Relaxed structures: Ba2Ag5BiS6

In Ba2Ag5BiS6, one S atom in 18 (next to 1 Ag, 3 Ba and 2 Bi) was replaced by P or Se. All runs used one cell of 42 atoms, in which the atoms and the lattice relaxed.

Ba2Ag5BiS6 (C2/m), relaxed in PBEsol:
{"group": "C2/m", "cell": {"a": 13.583, "b": 4.19, "c": 11.126, "beta": 94.49}, "sites": [["Ag", "2a", 0, 0, 0], ["Ag", "4i", 0.0201, 0, 0.2531], ["Ag", "4i", 0.1452, 0.5, 0.9644], ["Ba", "4i", 0.2483, 0.5, 0.292], ["Bi", "2d", 0, 0.5, 0.5], ["S", "4i", 0.0849, 0.5, 0.7412], ["S", "4i", 0.1337, 0, 0.451], ["S", "4i", 0.1608, 0, 0.0999]]}

P substituting for S (next to 1 Ag, 3 Ba and 2 Bi) in Ba2Ag5BiS6 (C2/m), 1 in 18, relaxed in r2SCAN:
42
Lattice="-6.9692 -6.3731 -0.0333 -6.9692 6.3731 -0.0333 1.0091 0 -11.2534" pbc="T T T"
Ag -5.976 -2.164 -11.269
Ag -5.976 2.164 -11.269
Ag -8.057 -4.292 -10.882
Ag -7.996 0 -10.896
Ag -8.057 4.292 -10.882
S -3.85 -2.113 -10.164
S -10.802 0 -10.224
S -3.85 2.113 -10.164
Ag -12.842 0 -8.492
S -7.431 -4.277 -8.411
Ag -5.952 -2.165 -8.438
S -7.354 0 -8.38
Ag -5.952 2.165 -8.438
S -7.431 4.277 -8.411
Ba -9.708 -2.135 -8.007
Ba -9.708 2.135 -8.007
Ba -2.85 0 -7.89
P -11.566 0 -6.287
S -4.555 -2.269 -6.235
S -4.555 2.269 -6.235
Bi -6.306 -4.373 -5.668
Bi -6.306 4.373 -5.668
Bi -6.654 0 -5.624
S -8.399 -1.95 -5.07
S -1.421 0 -5.054
S -8.399 1.95 -5.07
Ba -3.143 -2.138 -3.39
Ba -3.143 2.138 -3.39
Ba -10.163 0 -3.289
S -5.493 0 -2.955
S -5.55 -4.241 -2.94
Ag -6.983 -2.123 -2.85
Ag -6.983 2.123 -2.85
S -5.55 4.241 -2.94
Ag -0.046 0 -2.819
S -2.122 0 -1.157
S -9.1 -2.138 -1.143
S -9.1 2.138 -1.143
Ag -4.877 -4.231 -0.429
Ag -4.952 0 -0.446
Ag -4.877 4.231 -0.429
Ag -0.005 0 -0.008

P substituting for S (next to 1 Ag, 3 Ba and 2 Bi) in Ba2Ag5BiS6 (C2/m), 1 in 18, relaxed in PBEsol:
42
Lattice="-6.8243 -6.2858 -0.0712 -6.8243 6.2858 -0.0712 0.926 0 -11.0523" pbc="T T T"
Ag -5.907 -2.132 -11.122
Ag -5.907 2.132 -11.122
Ag 0.913 0 -11.038
Ag -7.971 -4.218 -10.766
Ag -7.908 0 -10.767
Ag -7.971 4.218 -10.766
S -10.623 0 -10.083
S -3.812 -2.089 -10.004
S -3.812 2.089 -10.004
S -7.301 -4.212 -8.343
Ag -5.86 -2.138 -8.292
Ag -12.626 0 -8.345
S -7.227 0 -8.314
Ag -5.86 2.138 -8.292
S -7.301 4.212 -8.343
Ba -9.539 -2.106 -7.932
Ba -9.539 2.106 -7.932
Ba -2.803 0 -7.809
P -11.289 0 -6.228
S -4.475 -2.178 -6.144
S -4.475 2.178 -6.144
Bi -6.22 -4.308 -5.603
Bi -6.501 0 -5.577
Bi -6.22 4.308 -5.603
S -8.287 -1.966 -5.037
S -1.438 0 -4.981
S -8.287 1.966 -5.037
Ba -3.115 -2.112 -3.319
Ba -9.994 0 -3.288
Ba -3.115 2.112 -3.319
S -5.481 -4.173 -2.873
Ag -6.876 -2.076 -2.9
S -5.412 0 -2.895
Ag -6.876 2.076 -2.9
S -5.481 4.173 -2.873
Ag -0.061 0 -2.802
S -8.93 -2.099 -1.182
S -8.93 2.099 -1.182
S -2.099 0 -1.149
Ag -4.766 -4.19 -0.424
Ag -4.815 0 -0.439
Ag -4.766 4.19 -0.424

Se substituting for S (next to 1 Ag, 3 Ba and 2 Bi) in Ba2Ag5BiS6 (C2/m), 1 in 18, relaxed in r2SCAN:
42
Lattice="-6.9385 -6.3713 -0.0104 -6.9385 6.3713 -0.0104 1.0422 0 -11.3137" pbc="T T T"
Ag -5.892 -2.123 -11.318
Ag -5.892 2.123 -11.318
Ag -7.937 -4.271 -10.899
Ag -7.935 0 -10.898
Ag -7.937 4.271 -10.899
S -3.783 -2.112 -10.188
S -10.718 0 -10.226
S -3.783 2.112 -10.188
Ag -12.862 0 -8.576
Ag -5.9 -2.125 -8.509
Ag -5.9 2.125 -8.509
S -7.37 -4.249 -8.353
S -7.363 0 -8.356
S -7.37 4.249 -8.353
Ba -9.688 -2.141 -8.036
Ba -2.781 0 -7.97
Ba -9.688 2.141 -8.036
S -4.568 -2.134 -6.227
Se -11.449 0 -6.226
S -4.568 2.134 -6.227
Bi -6.438 -4.214 -5.66
Bi -6.443 0 -5.66
Bi -6.438 4.214 -5.66
S -8.295 -2.093 -5.095
S -1.364 0 -5.094
S -8.295 2.093 -5.095
Ba -3.128 -2.125 -3.344
Ba -10.047 0 -3.259
Ba -3.128 2.125 -3.344
S -5.469 -4.243 -2.968
S -5.473 0 -2.979
S -5.469 4.243 -2.968
Ag 0.008 0 -2.853
Ag -6.935 -2.127 -2.817
Ag -6.935 2.127 -2.817
S -9.046 -2.139 -1.124
S -2.108 0 -1.148
S -9.046 2.139 -1.124
Ag -4.889 -4.231 -0.432
Ag -4.881 0 -0.441
Ag -4.889 4.231 -0.432
Ag -13.859 0 -0.066

Se substituting for S (next to 1 Ag, 3 Ba and 2 Bi) in Ba2Ag5BiS6 (C2/m), 1 in 18, relaxed in PBEsol:
42
Lattice="-6.7993 -6.2988 -0.052 -6.7993 6.2988 -0.052 0.9532 0 -11.1002" pbc="T T T"
Ag -5.842 -2.099 -11.147
Ag -5.842 2.099 -11.147
Ag -7.85 -4.222 -10.772
Ag -7.847 0 -10.768
Ag -7.85 4.222 -10.772
S -10.548 0 -10.104
S -3.752 -2.088 -10.028
S -3.752 2.088 -10.028
Ag -12.636 0 -8.451
S -7.247 -4.201 -8.288
Ag -5.815 -2.101 -8.343
S -7.242 0 -8.288
Ag -5.815 2.101 -8.343
S -7.247 4.201 -8.288
Ba -9.521 -2.119 -7.976
Ba -9.521 2.119 -7.976
Ba -2.753 0 -7.872
Se -11.209 0 -6.167
S -4.47 -2.106 -6.133
S -4.47 2.106 -6.133
Bi -6.347 -4.167 -5.594
Bi -6.343 0 -5.595
Bi -6.347 4.167 -5.594
S -8.209 -2.07 -5.058
S -8.209 2.07 -5.058
S -1.405 0 -5.02
Ba -3.106 -2.101 -3.273
Ba -3.106 2.101 -3.273
Ba -9.884 0 -3.228
S -5.401 -4.196 -2.907
Ag -6.832 -2.103 -2.855
S -5.406 0 -2.914
Ag -6.832 2.103 -2.855
S -5.401 4.196 -2.907
Ag -0.025 0 -2.845
S -8.888 -2.115 -1.154
S -8.888 2.115 -1.154
S -2.088 0 -1.139
Ag -4.787 -4.185 -0.43
Ag -4.779 0 -0.438
Ag -4.787 4.185 -0.43
Ag -13.58 0 -0.148
